Relaxed structures from a DFT study of the reaction NH2* → NH* + H* (decomposition of an adsorbed fragment; the group's H moves to a surface N atom that is three or more bonds from its site, and its N atom bonds to a surface Al atom that is two bonds from its site) at two bonded surface atoms (Al-NH2 and N-H) on otherwise clean AlN(10-10)

They can include metastable forms and reference structures, such as a clean host or a free molecule. Learned potentials proposed many of the starting structures, and made any amorphous part.

A slab (Al48H19N49), relaxed in r2SCAN+rVV10 with the first 48 atoms held:
116
Lattice="12.4152 0 0 0 9.9456 0 0 0 22.5" pbc="T T F"
H 0 4.48 6
H 3.104 4.48 6
H 6.208 4.48 6
H 9.311 4.48 6
H 0 9.453 6
H 3.104 9.453 6
H 6.208 9.453 6
H 9.311 9.453 6
H 0 2.213 6.542
H 3.104 2.213 6.542
H 6.208 2.213 6.542
H 9.311 2.213 6.542
H 0 7.186 6.542
H 3.104 7.186 6.542
H 6.208 7.186 6.542
H 9.311 7.186 6.542
Al 0 0 7.501
Al 3.104 0 7.501
Al 6.208 0 7.501
Al 9.311 0 7.501
N 0 1.898 7.501
N 3.104 1.898 7.501
N 6.208 1.898 7.501
N 9.311 1.898 7.501
Al 0 4.973 7.501
Al 3.104 4.973 7.501
Al 6.208 4.973 7.501
Al 9.311 4.973 7.501
N 0 6.871 7.501
N 3.104 6.871 7.501
N 6.208 6.871 7.501
N 9.311 6.871 7.501
Al 1.552 2.486 8.397
Al 4.656 2.486 8.397
Al 7.76 2.486 8.397
Al 10.863 2.486 8.397
N 1.552 4.385 8.397
N 4.656 4.385 8.397
N 7.76 4.385 8.397
N 10.863 4.385 8.397
Al 1.552 7.459 8.397
Al 4.656 7.459 8.397
Al 7.76 7.459 8.397
Al 10.863 7.459 8.397
N 1.552 9.357 8.397
N 4.656 9.357 8.397
N 7.76 9.357 8.397
N 10.863 9.357 8.397
N 1.557 1.882 10.179
N 4.656 1.874 10.166
N 7.754 1.882 10.179
N 10.863 1.879 10.185
Al 1.552 4.932 10.196
Al 4.656 4.941 10.185
Al 7.76 4.931 10.196
Al 10.863 4.934 10.201
N 1.552 6.843 10.178
N 4.656 6.849 10.178
N 7.759 6.843 10.179
N 10.863 6.846 10.18
Al 1.551 9.918 10.195
Al 4.656 9.916 10.193
Al 7.76 9.918 10.195
Al 10.863 9.913 10.198
Al 0 7.455 11.047
Al 3.101 7.461 11.036
Al 6.211 7.461 11.036
Al 9.312 7.455 11.047
Al 0.007 2.479 11.056
Al 3.122 2.468 11.068
Al 6.189 2.468 11.068
Al 9.304 2.479 11.056
N 0.004 4.366 11.095
N 3.118 4.364 11.089
N 6.194 4.364 11.089
N 9.308 4.366 11.095
N 0.001 9.34 11.088
N 3.103 9.339 11.081
N 6.209 9.339 11.081
N 9.311 9.34 11.088
N 0.008 1.858 12.896
N 3.122 1.874 12.862
N 6.189 1.874 12.864
N 9.303 1.858 12.896
Al 3.065 4.919 12.908
Al 6.246 4.919 12.908
N 0.004 6.822 12.883
N 3.109 6.816 12.88
N 6.203 6.816 12.879
N 9.308 6.822 12.883
Al 3.098 9.929 12.947
Al 6.213 9.929 12.948
Al 0.003 4.918 12.97
Al 9.309 4.919 12.969
Al 0.001 9.902 12.961
Al 9.31 9.902 12.961
Al 1.582 2.575 13.55
Al 7.73 2.576 13.548
Al 10.864 2.591 13.533
Al 1.555 7.571 13.52
Al 4.656 7.604 13.476
Al 7.757 7.571 13.519
Al 10.863 7.563 13.524
N 1.561 4.337 13.739
N 4.656 4.334 13.732
N 7.751 4.338 13.739
N 10.863 4.341 13.736
N 1.557 9.317 13.72
N 4.655 9.337 13.703
N 7.755 9.317 13.72
N 10.863 9.312 13.725
Al 4.655 2.416 13.843
H 4.655 4.623 14.712
N 4.646 2.01 15.591
H 4.646 1.055 15.915
H 4.658 2.642 16.375

A slab (Al48H19N49), relaxed in r2SCAN+rVV10 with the first 48 atoms held:
116
Lattice="12.4152 0 0 0 9.9456 0 0 0 22.5" pbc="T T F"
H 0 4.48 6
H 3.104 4.48 6
H 6.208 4.48 6
H 9.311 4.48 6
H 0 9.453 6
H 3.104 9.453 6
H 6.208 9.453 6
H 9.311 9.453 6
H 0 2.213 6.542
H 3.104 2.213 6.542
H 6.208 2.213 6.542
H 9.311 2.213 6.542
H 0 7.186 6.542
H 3.104 7.186 6.542
H 6.208 7.186 6.542
H 9.311 7.186 6.542
Al 0 0 7.501
Al 3.104 0 7.501
Al 6.208 0 7.501
Al 9.311 0 7.501
N 0 1.898 7.501
N 3.104 1.898 7.501
N 6.208 1.898 7.501
N 9.311 1.898 7.501
Al 0 4.973 7.501
Al 3.104 4.973 7.501
Al 6.208 4.973 7.501
Al 9.311 4.973 7.501
N 0 6.871 7.501
N 3.104 6.871 7.501
N 6.208 6.871 7.501
N 9.311 6.871 7.501
Al 1.552 2.486 8.397
Al 4.656 2.486 8.397
Al 7.76 2.486 8.397
Al 10.863 2.486 8.397
N 1.552 4.385 8.397
N 4.656 4.385 8.397
N 7.76 4.385 8.397
N 10.863 4.385 8.397
Al 1.552 7.459 8.397
Al 4.656 7.459 8.397
Al 7.76 7.459 8.397
Al 10.863 7.459 8.397
N 1.552 9.357 8.397
N 4.656 9.357 8.397
N 7.76 9.357 8.397
N 10.863 9.357 8.397
N 1.538 1.876 10.148
N 4.663 1.87 10.15
N 7.745 1.887 10.208
N 10.882 1.883 10.211
Al 1.542 4.932 10.187
Al 4.666 4.941 10.178
Al 7.755 4.922 10.202
Al 10.863 4.924 10.202
N 1.543 6.843 10.172
N 4.67 6.848 10.17
N 7.758 6.842 10.179
N 10.861 6.847 10.177
Al 1.553 9.929 10.184
Al 4.654 9.919 10.191
Al 7.76 9.924 10.204
Al 10.869 9.923 10.207
Al 3.1 2.489 10.999
N 3.118 4.38 11.045
Al 3.107 7.443 11.007
Al 6.215 7.466 11.039
Al 9.309 7.453 11.045
Al 12.41 7.456 11.036
Al 0.05 2.473 11.128
Al 6.159 2.457 11.119
Al 9.314 2.478 11.073
N 0.002 4.358 11.088
N 6.189 4.354 11.105
N 9.306 4.366 11.099
N 0.021 9.348 11.123
N 3.087 9.31 11.069
N 9.317 9.341 11.1
N 6.205 9.35 11.099
N 3.074 1.856 12.677
N 3.136 6.811 12.833
Al 3.135 0.02 12.871
N 9.314 1.861 12.922
Al 0.005 4.897 12.947
Al 3.07 4.906 12.861
Al 6.234 4.903 12.928
N 6.206 6.808 12.88
N 9.303 6.823 12.881
N 12.397 6.824 12.855
N 0.088 1.876 13.009
N 6.123 1.882 12.988
Al 9.31 4.915 12.971
Al 6.2 9.936 12.983
Al 9.31 9.905 12.98
Al 12.39 9.943 12.964
Al 1.564 7.394 13.514
Al 4.662 7.598 13.458
Al 7.754 7.567 13.522
Al 10.855 7.558 13.516
Al 7.725 2.58 13.559
Al 10.899 2.592 13.565
N 4.643 4.316 13.732
N 7.753 4.34 13.75
N 10.864 4.349 13.734
N 1.567 4.431 13.714
N 4.631 9.326 13.698
N 7.752 9.313 13.734
N 10.872 9.307 13.749
N 1.572 9.223 13.765
Al 4.409 2.387 13.872
Al 1.786 2.604 13.887
H 4.549 4.621 14.702
H 1.693 9.59 14.712
N 3.081 2.125 15.161
H 3.087 2.367 16.144

A slab (Al48H19N49), relaxed in r2SCAN+rVV10 with the first 48 atoms held:
116
Lattice="12.4152 0 0 0 9.9456 0 0 0 22.5" pbc="T T F"
H 0 4.48 6
H 3.104 4.48 6
H 6.208 4.48 6
H 9.311 4.48 6
H 0 9.453 6
H 3.104 9.453 6
H 6.208 9.453 6
H 9.311 9.453 6
H 0 2.213 6.542
H 3.104 2.213 6.542
H 6.208 2.213 6.542
H 9.311 2.213 6.542
H 0 7.186 6.542
H 3.104 7.186 6.542
H 6.208 7.186 6.542
H 9.311 7.186 6.542
Al 0 0 7.501
Al 3.104 0 7.501
Al 6.208 0 7.501
Al 9.311 0 7.501
N 0 1.898 7.501
N 3.104 1.898 7.501
N 6.208 1.898 7.501
N 9.311 1.898 7.501
Al 0 4.973 7.501
Al 3.104 4.973 7.501
Al 6.208 4.973 7.501
Al 9.311 4.973 7.501
N 0 6.871 7.501
N 3.104 6.871 7.501
N 6.208 6.871 7.501
N 9.311 6.871 7.501
Al 1.552 2.486 8.397
Al 4.656 2.486 8.397
Al 7.76 2.486 8.397
Al 10.863 2.486 8.397
N 1.552 4.385 8.397
N 4.656 4.385 8.397
N 7.76 4.385 8.397
N 10.863 4.385 8.397
Al 1.552 7.459 8.397
Al 4.656 7.459 8.397
Al 7.76 7.459 8.397
Al 10.863 7.459 8.397
N 1.552 9.357 8.397
N 4.656 9.357 8.397
N 7.76 9.357 8.397
N 10.863 9.357 8.397
N 4.641 1.877 10.148
N 7.767 1.87 10.148
N 1.568 1.885 10.21
N 10.846 1.884 10.208
Al 1.548 4.924 10.199
Al 4.651 4.942 10.177
Al 7.776 4.931 10.189
Al 10.854 4.921 10.207
N 1.551 6.845 10.18
N 4.643 6.849 10.172
N 7.772 6.842 10.17
N 10.864 6.843 10.177
Al 1.55 9.924 10.203
Al 4.665 9.929 10.184
Al 7.765 9.918 10.192
Al 10.856 9.923 10.208
Al 6.213 2.492 10.994
N 6.195 4.383 11.046
Al 6.22 7.441 11.006
Al 3.094 7.46 11.023
Al 12.406 7.453 11.046
Al 3.147 2.471 11.105
Al 9.258 2.461 11.139
Al 12.405 2.477 11.074
N 9.306 4.35 11.094
N 0.005 4.365 11.099
N 3.118 4.364 11.101
Al 9.317 7.46 11.051
N 0.006 9.341 11.101
N 3.124 9.348 11.121
N 6.194 9.309 11.072
N 9.308 9.348 11.104
N 6.201 1.856 12.669
N 6.198 6.807 12.835
Al 3.059 0.017 12.943
Al 6.295 0.028 12.873
N 12.411 1.86 12.922
Al 3.064 4.919 12.913
Al 6.271 4.903 12.867
N 0.001 6.822 12.881
N 3.101 6.833 12.876
N 9.321 6.796 12.863
N 3.175 1.888 12.985
N 9.216 1.866 13.004
Al 9.286 4.879 12.972
Al 12.4 4.915 12.971
Al 9.29 9.92 13.01
Al 12.401 9.904 12.982
Al 4.671 7.528 13.432
Al 7.768 7.508 13.509
Al 10.851 7.549 13.523
Al 1.538 7.571 13.518
Al 1.568 2.597 13.557
Al 10.811 2.578 13.568
N 10.86 4.335 13.74
N 1.556 4.356 13.746
N 4.659 4.364 13.712
N 7.735 4.359 13.733
N 7.735 9.249 13.707
N 1.562 9.318 13.746
N 4.675 9.312 13.746
N 10.857 9.297 13.741
Al 4.872 2.454 13.829
Al 7.498 2.54 13.907
H 4.753 4.632 14.693
H 4.806 9.653 14.702
N 6.105 2.107 15.152
H 6.09 2.342 16.137
